Relaxed surfaces of Sc7Ir8Rb15O30 (C2/m)

Miller indices refer to the conventional cell with roughly a = 18.0 Å, b = 9.8 Å, c = 9.7 Å, beta = 97.9°. A slab's termination, or an adsorbate's site, needn't be the most stable one. Unless it was free, the lattice is the bulk crystal's, which may come from another functional.

A (001) slab (16 Ir, 60 O, 30 Rb and 14 Sc atoms), relaxed in r2SCAN with the first 60 atoms held:
120
Lattice="9.8165 0 0 -4.9083 8.9959 0 0 0 34.3203" pbc="T T F"
Rb 0 1.953 12.945
Rb 3.312 1.953 12.945
Rb 6.505 1.953 12.945
O -3.266 8.845 13.847
O 3.266 8.845 13.847
O -3.277 6.196 13.923
O 0 6.184 13.917
O 3.277 6.196 13.923
Ir -1.635 7.507 13.923
Ir 1.635 7.507 13.923
Ir 4.908 7.514 13.925
O 0 8.828 13.927
Rb -1.638 4.148 14.751
Rb 1.638 4.148 14.751
Rb 4.908 4.095 14.752
O 0 1.994 15.7
O 3.252 1.997 15.715
O 6.564 1.997 15.715
Sc 1.63 0.597 15.869
Ir 4.908 0.607 15.872
Sc 8.186 0.597 15.869
O -1.607 8.231 15.922
O 1.607 8.231 15.922
O 4.908 8.202 15.972
Rb -3.286 6.113 16.738
Rb 3.286 6.113 16.738
Rb 0 6.195 16.669
O -1.632 4.02 17.63
O 1.632 4.02 17.63
O 4.908 3.985 17.582
Sc 0 2.603 17.761
Sc 3.289 2.603 17.761
Sc 6.527 2.603 17.761
O 1.632 1.187 17.891
O 4.908 1.222 17.939
O 8.184 1.187 17.891
Rb -1.622 8.09 18.783
Rb 1.622 8.09 18.783
Rb 4.908 8.008 18.852
O 0 6.001 19.55
Ir 4.908 4.6 19.649
O 3.301 5.972 19.599
O 6.515 5.972 19.599
Sc -1.63 4.61 19.653
Sc 1.63 4.61 19.653
O 0 3.213 19.821
O 3.252 3.21 19.807
O 6.564 3.21 19.807
Rb 1.638 1.059 20.771
Rb 4.908 1.112 20.77
Rb 8.179 1.059 20.771
O 4.908 5.375 21.595
Ir -3.273 6.696 21.599
Ir 0 6.689 21.597
Ir 3.273 6.696 21.599
O -1.631 8.007 21.598
O 1.631 8.007 21.598
O 4.908 8.019 21.605
O -1.642 5.358 21.675
O 1.642 5.358 21.675
Rb 4.908 5.416 7.688
O 1.665 2.902 8.095
O 4.908 2.857 8.05
O 8.152 2.902 8.095
O 1.66 0.201 8.239
O 8.157 0.201 8.239
O 4.908 0.126 8.285
Sc 0 1.473 8.269
Sc 3.276 1.505 8.299
Sc 6.54 1.505 8.299
Rb -1.733 6.835 8.259
Rb 1.733 6.835 8.259
Sc -1.612 3.542 9.964
Sc 1.612 3.542 9.964
O 3.403 4.815 10.034
O 6.413 4.815 10.034
O 0 4.943 9.952
Ir 4.908 3.412 10.092
O 0 2.107 10.218
O 3.278 2.046 10.251
O 6.539 2.046 10.251
Rb -3.3 8.636 10.909
Rb 3.3 8.636 10.909
Rb 0 8.688 10.979
O 4.908 4.118 12.047
Ir 0 5.435 11.984
Ir 3.279 5.433 11.986
Ir 6.538 5.433 11.986
O -1.639 6.731 11.97
O 1.639 6.731 11.97
O 4.908 6.697 12.005
O -1.651 4.144 12.076
O 1.651 4.144 12.076
Rb 0 3.346 22.501
Rb 3.319 3.345 22.505
Rb 6.498 3.345 22.505
O 1.643 1.122 23.402
O 8.174 1.122 23.402
O 4.908 1.032 23.489
Ir -1.627 8.773 23.547
Ir 1.627 8.773 23.547
O -3.281 7.479 23.592
O 0 7.465 23.567
O 3.281 7.479 23.592
Ir 4.908 8.781 23.558
Rb 4.908 5.392 24.581
Rb -1.594 5.506 24.583
Rb 1.594 5.506 24.583
Sc 1.624 1.893 25.246
Sc 8.193 1.893 25.246
O 0 3.156 25.16
O 3.227 3.249 25.211
O 6.589 3.249 25.211
Ir 4.908 2.024 25.251
O 3.337 0.583 25.527
O 6.479 0.583 25.527
O 0 0.468 25.644
Rb -3.074 7.755 26.641
Rb 3.074 7.755 26.641
Rb 4.908 0.581 27.966

A (010) slab (24 Ir, 90 O, 45 Rb and 21 Sc atoms), relaxed in r2SCAN:
180
Lattice="9.7198 0 0 -2.4096 17.8297 0 0 0 29.0283" pbc="T T F"
Rb 1.208 4.201 6.973
Rb 6.102 13.628 6.973
Rb 4.86 0 7.245
Rb 5.421 6.648 7.202
Rb 1.89 11.182 7.202
O 2.832 6.755 7.832
O 4.478 11.075 7.832
O 3.556 4.116 7.965
O 3.754 13.713 7.965
O 7.733 0.201 8.079
O 7.239 2.867 8.072
O -0.976 7.424 8.1
O 8.286 10.406 8.1
O 0.071 14.963 8.072
O -0.423 17.628 8.079
Ir 5.396 3.46 8.181
Ir 1.914 14.369 8.181
Sc 0 0 8.362
Sc 0.957 7.213 8.383
Sc 6.353 10.617 8.383
Rb 7.971 5.137 9.3
Rb -0.661 12.693 9.3
Rb 2.755 1.916 9.413
Rb 3.655 8.915 9.395
Rb 4.555 15.913 9.413
Ir 3.137 5.404 9.546
Sc -1.205 8.915 9.54
Ir 4.174 12.425 9.546
Ir 7.577 1.648 9.645
O 5.14 4.895 9.619
O 2.17 12.935 9.619
Ir -0.267 16.181 9.645
O -0.039 1.416 9.72
O 5.598 2.163 9.688
O 1.034 5.719 9.655
O 0.941 8.628 9.739
O 6.37 9.202 9.739
O 6.276 12.11 9.655
O 1.712 15.666 9.688
O 7.35 16.413 9.72
Rb 4.86 0 11.077
Rb 0.516 3.598 11.132
Rb 5.773 6.98 11.13
Rb 1.537 10.849 11.13
Rb 6.794 14.232 11.132
O 7.427 3.092 11.217
O 3.325 4.102 11.198
O 3.009 6.701 11.227
O 4.301 11.129 11.227
O 3.985 13.728 11.198
O -0.117 14.737 11.217
O 7.634 0.295 11.342
Ir 5.365 3.548 11.258
O 8.596 7.487 11.294
O -1.286 10.343 11.294
Ir 1.945 14.282 11.258
O -0.324 17.535 11.342
Sc 0 0 11.383
Sc 0.919 7.184 11.407
Sc 6.391 10.646 11.407
Rb 2.77 1.95 12.831
Rb 7.958 5.288 12.844
Rb -0.648 12.542 12.844
Rb 4.54 15.88 12.831
O -0.064 1.429 12.919
Sc 7.561 1.738 12.895
O 5.462 2.229 12.869
O 5.18 4.85 12.863
Ir 3.143 5.372 12.865
O 1.061 5.779 12.937
O 0.913 8.604 12.905
Sc -1.205 8.915 12.899
Rb 3.655 8.915 12.868
O 6.397 9.226 12.905
O 6.249 12.051 12.937
Ir 4.167 12.458 12.865
O 2.13 12.98 12.863
O 1.848 15.601 12.869
Sc -0.25 16.092 12.895
O 7.374 16.4 12.919
Sc 0 0 14.514
Rb 4.86 0 14.514
O 7.588 0.332 14.514
O 7.475 3.133 14.514
Ir 5.363 3.551 14.514
Rb 0.58 3.672 14.514
O 3.329 4.071 14.514
O 2.968 6.669 14.514
Rb 5.732 7.017 14.514
Ir 0.934 7.174 14.514
O 8.533 7.512 14.514
O -1.223 10.317 14.514
Ir 6.376 10.656 14.514
Rb 1.578 10.812 14.514
O 4.343 11.161 14.514
O 3.981 13.758 14.514
Rb 6.73 14.158 14.514
Ir 1.948 14.279 14.514
O -0.165 14.697 14.514
O -0.278 17.498 14.514
O -0.064 1.429 16.109
Sc 7.561 1.738 16.133
O 1.061 5.779 16.091
O 0.913 8.604 16.124
Sc -1.205 8.915 16.129
O 6.397 9.226 16.124
O 6.249 12.051 16.091
Sc -0.25 16.092 16.133
O 7.374 16.4 16.109
Rb 2.77 1.95 16.197
O 5.462 2.229 16.159
O 5.18 4.85 16.165
Rb 7.958 5.288 16.184
Ir 3.143 5.372 16.163
Rb 3.655 8.915 16.161
Rb -0.648 12.542 16.184
Ir 4.167 12.458 16.163
O 2.13 12.98 16.165
O 1.848 15.601 16.159
Rb 4.54 15.88 16.197
Sc 0 0 17.645
Sc 0.919 7.184 17.621
Sc 6.391 10.646 17.621
O 7.634 0.295 17.686
O 8.596 7.487 17.734
O -1.286 10.343 17.734
O -0.324 17.535 17.686
O 7.427 3.092 17.811
Ir 5.365 3.548 17.771
O 3.325 4.102 17.83
O 3.009 6.701 17.801
O 4.301 11.129 17.801
O 3.985 13.728 17.83
Ir 1.945 14.282 17.771
O -0.117 14.737 17.811
Rb 0.516 3.598 17.897
Rb 5.773 6.98 17.899
Rb 1.537 10.849 17.899
Rb 6.794 14.232 17.897
Rb 4.86 0 17.951
O -0.039 1.416 19.309
O 5.598 2.163 19.34
O 0.941 8.628 19.289
O 6.37 9.202 19.289
O 1.712 15.666 19.34
O 7.35 16.413 19.309
Ir 7.577 1.648 19.383
O 5.14 4.895 19.409
O 1.034 5.719 19.373
O 6.276 12.11 19.373
O 2.17 12.935 19.409
Ir -0.267 16.181 19.383
Ir 3.137 5.404 19.483
Sc -1.205 8.915 19.488
Ir 4.174 12.425 19.483
Rb 2.755 1.916 19.615
Rb 3.655 8.915 19.634
Rb 4.555 15.913 19.615
Rb 7.971 5.137 19.728
Rb -0.661 12.693 19.728
Sc 0.957 7.213 20.645
Sc 6.353 10.617 20.645
Sc 0 0 20.666
Ir 5.396 3.46 20.847
Ir 1.914 14.369 20.847
O 7.733 0.201 20.949
O -0.976 7.424 20.928
O 8.286 10.406 20.928
O -0.423 17.628 20.949
O 7.239 2.867 20.957
O 0.071 14.963 20.957
O 3.556 4.116 21.064
O 3.754 13.713 21.064
O 2.832 6.755 21.196
O 4.478 11.075 21.196
Rb 4.86 0 21.783
Rb 5.421 6.648 21.826
Rb 1.89 11.182 21.826
Rb 1.208 4.201 22.055
Rb 6.102 13.628 22.055

A (10-1) slab (24 Ir, 90 O, 45 Rb and 21 Sc atoms), relaxed in r2SCAN with the first 60 atoms held:
180
Lattice="9.8165 0 0 0 19.2701 0 0 0 29.0425" pbc="T T F"
Ir 1.635 2.478 12.447
Ir 8.181 2.478 12.447
Ir 4.908 2.483 12.452
Rb 0 11.926 12.47
Rb 3.286 12.032 12.451
Rb 6.53 12.032 12.451
O 1.632 14.291 12.725
O 8.184 14.291 12.725
O 4.908 14.297 12.784
O 3.266 3.675 13.05
O 6.55 3.675 13.05
O 0 3.62 13.11
Rb 1.597 5.948 13.32
Rb 4.908 5.948 13.32
Rb 8.22 5.948 13.32
Sc 0 15.583 13.32
Sc 3.289 15.583 13.32
Sc 6.527 15.583 13.32
O 0 8.275 13.529
O 3.266 8.22 13.59
O 6.55 8.22 13.59
O 1.632 16.875 13.914
O 4.908 16.869 13.856
O 8.184 16.875 13.914
Ir 1.635 9.418 14.193
Ir 4.908 9.412 14.187
Ir 8.181 9.418 14.193
Rb 3.286 19.133 14.188
Rb 6.53 19.133 14.188
Rb 0 19.239 14.17
O 1.607 2.106 14.54
O 8.209 2.106 14.54
O 4.908 2.056 14.568
O 3.277 10.553 14.848
O 6.54 10.553 14.848
O 0 10.561 14.86
Ir 0 3.319 15.183
Sc 3.278 3.312 15.175
Sc 6.539 3.312 15.175
Rb 1.638 12.74 15.155
Rb 8.179 12.74 15.155
Rb 4.908 12.787 15.18
O 0 15.081 15.409
O 3.252 15.086 15.395
O 6.564 15.086 15.395
O 1.656 4.601 15.741
O 4.908 4.606 15.727
O 8.161 4.601 15.741
Rb 0 6.9 15.956
Rb 3.271 6.947 15.981
Rb 6.546 6.947 15.981
Sc 1.63 16.375 15.961
Ir 4.908 16.368 15.953
Sc 8.186 16.375 15.961
O 1.631 9.134 16.288
O 4.908 9.126 16.276
O 8.185 9.134 16.288
O 0 17.631 16.568
O 3.301 17.581 16.596
O 6.515 17.581 16.596
Rb 0 18.522 7.121
O 1.396 16.079 7.29
O 8.421 16.079 7.29
Rb 4.908 4.51 7.386
Rb 1.638 4.416 7.456
Rb 8.179 4.416 7.456
Rb 3.264 18.086 7.768
Rb 6.553 18.086 7.768
Rb 4.908 12.778 7.946
Ir 0 15.009 8.237
O 3.273 6.533 8.31
O 6.543 6.533 8.31
O 4.908 1.145 8.441
O 1.648 1.158 8.411
O 8.169 1.158 8.411
O 0 6.473 8.369
Ir 2.562 15.016 8.428
Ir 7.255 15.016 8.428
O 4.908 15.479 8.703
Sc 1.62 7.689 9.026
Sc 4.908 7.735 8.996
Sc 8.196 7.689 9.026
Rb 1.736 11.433 9.186
Rb 8.08 11.433 9.186
Ir 0 1.882 9.341
O 0 9.071 9.337
Ir 3.28 1.875 9.362
Ir 6.537 1.875 9.362
O 3.243 9.038 9.435
O 6.574 9.038 9.435
O 3.328 13.844 9.932
O 6.488 13.844 9.932
O 0 13.753 9.956
O 1.639 2.587 10.375
O 4.908 2.582 10.394
O 8.177 2.587 10.375
Rb 0 4.892 10.643
Rb 3.277 4.889 10.589
Rb 6.54 4.889 10.589
Ir 4.908 14.936 10.657
Sc 1.582 14.954 10.788
Sc 8.235 14.954 10.788
O 4.908 7.3 10.944
O 1.658 7.268 10.969
O 8.159 7.268 10.969
Rb 4.908 18.401 11.135
Rb 1.631 18.539 11.078
Rb 8.186 18.539 11.078
O 0 16.189 11.345
O 3.292 16.156 11.303
O 6.525 16.156 11.303
Ir 0 8.576 11.466
Sc 3.282 8.673 11.491
Sc 6.535 8.673 11.491
O 0 1.35 11.991
O 3.283 1.329 12.006
O 6.534 1.329 12.006
O 1.588 9.8 12.088
O 4.908 9.846 12.097
O 8.229 9.8 12.088
Ir 3.281 10.235 16.919
Ir 6.536 10.235 16.919
Ir 0 10.253 16.928
Rb 4.908 0.519 17.032
Rb 1.615 0.592 16.999
Rb 8.202 0.592 16.999
O 3.275 2.737 17.136
O 6.542 2.737 17.136
O 0 2.757 17.215
O 1.651 11.47 17.499
O 8.165 11.47 17.499
O 4.908 11.322 17.566
Sc 1.637 3.948 17.798
Sc 8.18 3.948 17.798
Sc 4.908 3.982 17.795
O 4.908 15.995 17.932
Rb 0 13.812 17.991
Rb 3.32 13.798 18.075
Rb 6.496 13.798 18.075
O 1.625 15.936 18.058
O 8.192 15.936 18.058
O 0 5.225 18.403
O 3.268 5.207 18.449
O 6.548 5.207 18.449
Ir 0 17.054 18.648
Ir 3.26 17.05 18.665
Ir 6.556 17.05 18.665
O 0 9.73 19.027
O 3.335 9.842 18.969
O 6.481 9.842 18.969
Rb 1.723 7.52 19.127
Rb 8.094 7.52 19.127
O 1.65 18.145 19.086
O 8.167 18.145 19.086
O 4.908 18.165 19.172
Sc 1.609 11.068 19.463
Sc 8.208 11.068 19.463
Ir 4.908 11.137 19.559
O 1.654 3.243 19.76
O 4.908 3.227 19.786
O 8.163 3.243 19.76
O 0 12.187 20.134
Rb 3.272 0.956 20.173
Rb 6.545 0.956 20.173
Rb 0 1.122 20.24
O 3.416 16 20.185
O 6.401 16 20.185
Ir 0 4.592 20.332
O 3.267 12.139 20.282
O 6.55 12.139 20.282
O 0 16.19 20.315
Sc 3.311 4.62 20.355
Sc 6.506 4.62 20.355
Rb 4.908 8.146 20.747
O 1.528 5.528 21.05
O 8.289 5.528 21.05
O 4.908 5.538 21.134
Rb 1.638 14.426 21.275
Rb 8.179 14.426 21.275
Rb 4.908 14.109 21.397

A (10-1) slab (24 Ir, 90 O, 45 Rb and 21 Sc atoms), relaxed in r2SCAN with the first 60 atoms held:
180
Lattice="9.8165 0 0 0 19.2701 0 0 0 29.0425" pbc="T T F"
Ir 1.635 2.478 12.447
Ir 8.181 2.478 12.447
Ir 4.908 2.483 12.452
Rb 0 11.926 12.47
Rb 3.286 12.032 12.451
Rb 6.53 12.032 12.451
O 1.632 14.291 12.725
O 8.184 14.291 12.725
O 4.908 14.297 12.784
O 3.266 3.675 13.05
O 6.55 3.675 13.05
O 0 3.62 13.11
Rb 1.597 5.948 13.32
Rb 4.908 5.948 13.32
Rb 8.22 5.948 13.32
Sc 0 15.583 13.32
Sc 3.289 15.583 13.32
Sc 6.527 15.583 13.32
O 0 8.275 13.529
O 3.266 8.22 13.59
O 6.55 8.22 13.59
O 1.632 16.875 13.914
O 4.908 16.869 13.856
O 8.184 16.875 13.914
Ir 1.635 9.418 14.193
Ir 4.908 9.412 14.187
Ir 8.181 9.418 14.193
Rb 3.286 19.133 14.188
Rb 6.53 19.133 14.188
Rb 0 19.239 14.17
O 1.607 2.106 14.54
O 8.209 2.106 14.54
O 4.908 2.056 14.568
O 3.277 10.553 14.848
O 6.54 10.553 14.848
O 0 10.561 14.86
Ir 0 3.319 15.183
Sc 3.278 3.312 15.175
Sc 6.539 3.312 15.175
Rb 1.638 12.74 15.155
Rb 8.179 12.74 15.155
Rb 4.908 12.787 15.18
O 0 15.081 15.409
O 3.252 15.086 15.395
O 6.564 15.086 15.395
O 1.656 4.601 15.741
O 4.908 4.606 15.727
O 8.161 4.601 15.741
Rb 0 6.9 15.956
Rb 3.271 6.947 15.981
Rb 6.546 6.947 15.981
Sc 1.63 16.375 15.961
Ir 4.908 16.368 15.953
Sc 8.186 16.375 15.961
O 1.631 9.134 16.288
O 4.908 9.126 16.276
O 8.185 9.134 16.288
O 0 17.631 16.568
O 3.301 17.581 16.596
O 6.515 17.581 16.596
Rb 0 18.57 7.092
O 1.394 16.123 7.272
O 8.422 16.123 7.272
Rb 1.638 4.431 7.434
Rb 8.179 4.431 7.434
Rb 4.908 4.513 7.375
Rb 3.265 18.124 7.749
Rb 6.551 18.124 7.749
Rb 4.908 12.827 7.933
Ir 0 15.061 8.224
O 3.274 6.542 8.308
O 6.543 6.542 8.308
O 1.649 1.22 8.357
O 4.908 1.202 8.391
O 8.167 1.22 8.357
O 0 6.484 8.365
Ir 2.549 15.041 8.41
Ir 7.267 15.041 8.41
O 4.908 15.534 8.708
Sc 1.62 7.696 9.025
Sc 4.908 7.738 8.994
Sc 8.196 7.696 9.025
Rb 1.739 11.45 9.176
Rb 8.078 11.45 9.176
Ir 0 1.91 9.313
Ir 3.278 1.903 9.335
Ir 6.538 1.903 9.335
O 0 9.079 9.341
O 3.242 9.044 9.438
O 6.575 9.044 9.438
O 0 13.775 9.948
O 3.322 13.87 9.917
O 6.494 13.87 9.917
O 1.638 2.572 10.365
O 4.908 2.568 10.386
O 8.179 2.572 10.365
Rb 0 4.891 10.637
Rb 3.276 4.889 10.588
Rb 6.541 4.889 10.588
Ir 4.908 14.948 10.653
Sc 1.582 14.961 10.789
Sc 8.234 14.961 10.789
O 4.908 7.302 10.943
O 1.656 7.271 10.969
O 8.16 7.271 10.969
Rb 4.908 18.412 11.122
Rb 1.63 18.552 11.068
Rb 8.187 18.552 11.068
O 0 16.196 11.349
O 3.295 16.163 11.306
O 6.522 16.163 11.306
Ir 0 8.579 11.467
Sc 3.282 8.674 11.489
Sc 6.535 8.674 11.489
O 0 1.348 12.006
O 3.282 1.335 12.021
O 6.534 1.335 12.021
O 1.587 9.8 12.092
O 4.908 9.846 12.1
O 8.23 9.8 12.092
Ir 3.281 10.233 16.919
Ir 6.536 10.233 16.919
Ir 0 10.252 16.927
Rb 4.908 0.522 17.02
Rb 1.617 0.58 17.007
Rb 8.2 0.58 17.007
O 3.275 2.736 17.136
O 6.541 2.736 17.136
O 0 2.753 17.212
O 1.651 11.468 17.498
O 8.166 11.468 17.498
O 4.908 11.32 17.567
Sc 1.639 3.939 17.794
Sc 8.177 3.939 17.794
Sc 4.908 3.981 17.793
Rb 0 13.822 18.006
O 1.636 15.936 18.042
O 8.181 15.936 18.042
O 4.908 15.979 17.951
Rb 3.316 13.799 18.07
Rb 6.501 13.799 18.07
O 0 5.216 18.412
O 3.268 5.204 18.451
O 6.548 5.204 18.451
Ir 0 17.045 18.651
Ir 3.268 17.047 18.653
Ir 6.548 17.047 18.653
O 0 9.724 19.023
O 3.337 9.839 18.969
O 6.479 9.839 18.969
Rb 1.724 7.512 19.137
Rb 8.093 7.512 19.137
O 1.633 18.149 19.104
O 4.908 18.146 19.133
O 8.184 18.149 19.104
Sc 1.609 11.063 19.461
Sc 8.207 11.063 19.461
Ir 4.908 11.137 19.56
O 1.656 3.242 19.759
O 4.908 3.222 19.785
O 8.16 3.242 19.759
O 0 12.173 20.141
Rb 3.267 0.936 20.171
Rb 6.549 0.936 20.171
Rb 0 1.111 20.246
O 3.339 16.034 20.216
O 6.477 16.034 20.216
Ir 0 4.585 20.331
O 3.273 12.14 20.277
O 6.544 12.14 20.277
O 0 16.139 20.286
Sc 3.313 4.61 20.354
Sc 6.503 4.61 20.354
Rb 4.908 8.14 20.751
O 1.525 5.517 21.058
O 4.908 5.531 21.135
O 8.291 5.517 21.058
Rb 1.636 14.389 21.306
Rb 8.181 14.389 21.306
Rb 4.908 14.187 21.357

A (201) slab (16 Ir, 60 O, 30 Rb and 14 Sc atoms), relaxed in r2SCAN with the first 41 atoms held:
120
Lattice="9.8165 0 0 -4.9083 14.1004 0 0 0 28.1178" pbc="T T F"
O 0 1.91 11.986
O 3.277 1.924 11.982
O 6.54 1.924 11.982
O 0 13.135 12.001
O -1.607 4.775 12.052
O 1.607 4.775 12.052
O 4.908 4.788 12.108
O -3.266 13.176 12.071
O 3.266 13.176 12.071
O 3.276 7.546 12.157
O 6.541 7.546 12.157
O 0 7.604 12.168
O -1.656 10.332 12.174
O 1.656 10.332 12.174
O 4.908 10.344 12.182
Rb 1.638 0.994 13.986
Rb 4.908 0.956 14.023
Rb 8.179 0.994 13.986
Rb 0 3.799 13.988
Rb 3.286 3.786 14.095
Rb 6.53 3.786 14.095
Rb -1.622 6.627 14.238
Rb 1.622 6.627 14.238
Rb -1.597 12.257 14.167
Rb 1.597 12.257 14.167
Rb 4.908 12.257 14.167
Rb 4.908 6.614 14.345
Rb -3.271 9.42 14.348
Rb 3.271 9.42 14.348
Rb 0 9.457 14.311
O 0 0.069 16.151
O 3.252 0.081 16.16
O 6.564 0.081 16.16
O 4.908 2.809 16.165
O 1.632 2.867 16.176
O 8.184 2.867 16.176
O 0 5.625 16.225
O 3.301 5.638 16.281
O 6.515 5.638 16.281
O -3.266 11.337 16.262
O 3.266 11.337 16.262
Rb 2.848 8.177 7.892
Rb 6.968 8.177 7.892
Rb 4.908 4.79 8.115
Rb 0 11.112 8.106
Rb -3.177 12.572 8.099
Rb 3.177 12.572 8.099
Rb -1.579 4.873 8.226
Rb 1.579 4.873 8.226
Rb 3.299 1.635 8.328
Rb 6.518 1.635 8.328
Rb 0 1.766 8.383
O -1.665 6.669 10.028
O 1.665 6.669 10.028
O 4.908 6.652 9.958
O 3.268 3.794 10.055
O 6.548 3.794 10.055
O 0 9.404 10.056
O -3.268 9.461 10.064
O 3.268 9.461 10.064
O -1.563 12.213 10.136
O 1.563 12.213 10.136
O 4.908 12.22 10.086
O 1.638 0.923 10.202
O 4.908 0.94 10.211
O 8.178 0.923 10.202
O 0 3.847 10.164
Ir 1.64 2.874 11.071
Ir 4.908 2.878 11.061
Ir 8.177 2.874 11.071
Ir 0 5.756 11.082
Sc 3.284 5.775 11.114
Sc 6.533 5.775 11.114
Sc -1.594 8.521 11.084
Sc 1.594 8.521 11.084
Sc 4.908 8.527 11.061
Sc -3.269 11.234 11.119
Sc 3.269 11.234 11.119
Ir -1.628 14.084 11.109
Ir 1.628 14.084 11.109
Ir 4.908 14.081 11.113
Ir 0 11.247 11.152
O 0 11.324 16.211
O -1.654 8.488 16.282
O 1.654 8.488 16.282
O 4.908 8.465 16.313
Ir 0 13.224 17.105
Ir 4.908 4.661 17.194
Ir 0 7.521 17.169
Ir 3.267 7.514 17.18
Ir 6.55 7.514 17.18
Ir -1.633 10.419 17.159
Ir 1.633 10.419 17.159
Ir 4.908 10.422 17.166
Sc 3.254 1.905 17.326
Sc 6.562 1.905 17.326
Sc 0 1.91 17.352
Sc -1.604 4.628 17.389
Sc 1.604 4.628 17.389
Sc -3.307 13.283 17.355
Sc 3.307 13.283 17.355
O 0 9.469 18.011
O 4.908 6.559 18.052
O -1.634 6.684 18.129
O 1.634 6.684 18.129
O -3.266 9.459 18.059
O 3.266 9.459 18.059
O -1.469 12.226 18.087
O 1.469 12.226 18.087
O 4.908 0.896 18.165
O 1.657 0.959 18.245
O 8.16 0.959 18.245
O 3.386 3.82 18.184
O 6.431 3.82 18.184
O 4.908 12.196 18.181
O 0 3.79 18.279
Rb 4.908 8.437 19.872
Rb -1.631 8.552 19.909
Rb 1.631 8.552 19.909
Rb 0 13.487 20.209
